Relaxed point defects in GaAl7Cu4Ni4 (P4mm)

Each is one defect in a periodic cell, named by the atoms that it adds and removes. Nearby atoms may have rearranged, and its site needn't be the most stable one. Unless it was free, the lattice is the bulk crystal's, which may come from another functional.

One Cu vacancy (Al28Cu15Ga4Ni16), relaxed in r2SCAN:
63
Lattice="5.789 5.789 -5.8708 5.789 -5.789 -5.8708 -5.789 -5.789 -5.8708" pbc="T T T"
Cu 4.31 -4.334 -16.066
Al 5.821 -2.922 -14.587
Al 2.888 -5.8 -14.53
Al 2.889 -2.882 -14.523
Ni 4.356 -4.339 -13.174
Ni 7.243 -1.467 -13.17
Ni 1.45 -7.256 -13.114
Ni 1.452 -4.338 -13.143
Ni 1.447 -1.435 -13.114
Ni 4.338 -1.449 -13.14
Al 5.788 -2.894 -11.751
Al 0.033 -8.72 -11.684
Al 2.907 -5.782 -11.747
Al 2.906 -2.901 -11.747
Ga 0.045 0.045 -11.656
Al 2.858 0.033 -11.684
Ga 5.799 -0.012 -11.733
Al 8.678 -0.011 -11.746
Cu -1.449 -7.244 -10.198
Cu 1.451 -7.217 -10.199
Cu -1.465 -4.336 -10.195
Cu 1.455 -4.337 -10.195
Cu 4.346 -4.336 -10.194
Cu -1.454 -1.454 -10.2
Cu 1.455 -1.479 -10.195
Cu 7.242 -1.465 -10.195
Cu 4.334 -1.449 -10.198
Cu 4.361 1.451 -10.199
Cu 7.241 1.455 -10.195
Al -2.893 -5.791 -8.652
Al -0.01 -5.783 -8.652
Al 2.905 -5.784 -8.659
Al -0.011 -2.901 -8.659
Al 2.907 -2.9 -8.652
Al 5.787 -2.893 -8.652
Al 0.032 0.032 -8.721
Al 2.867 0.032 -8.716
Al 5.795 -0.01 -8.652
Al 2.863 2.863 -8.714
Al 5.794 2.905 -8.659
Al -2.892 -2.892 -8.645
Ni -4.337 -4.337 -7.273
Ni 1.451 -4.337 -7.272
Ni 4.34 -1.451 -7.269
Ni -1.447 -1.447 -7.274
Ni 1.45 -1.433 -7.303
Ni 1.449 1.449 -7.272
Ni 4.322 1.454 -7.299
Ni 4.337 4.337 -7.273
Ni -1.467 -4.339 -7.243
Ni 4.354 -4.342 -7.243
Al 0.007 -2.882 -5.876
Al 2.888 -2.883 -5.876
Ga 0 0 -5.865
Al 2.895 -0.001 -5.88
Ga 5.777 0.01 -5.862
Al 2.895 2.895 -5.882
Al 5.778 2.889 -5.875
Al -2.921 -2.921 -5.816
Cu -1.453 -1.453 -4.322
Cu 1.453 -1.443 -4.323
Cu 1.454 1.454 -4.323
Al -0.001 -0.001 -2.773
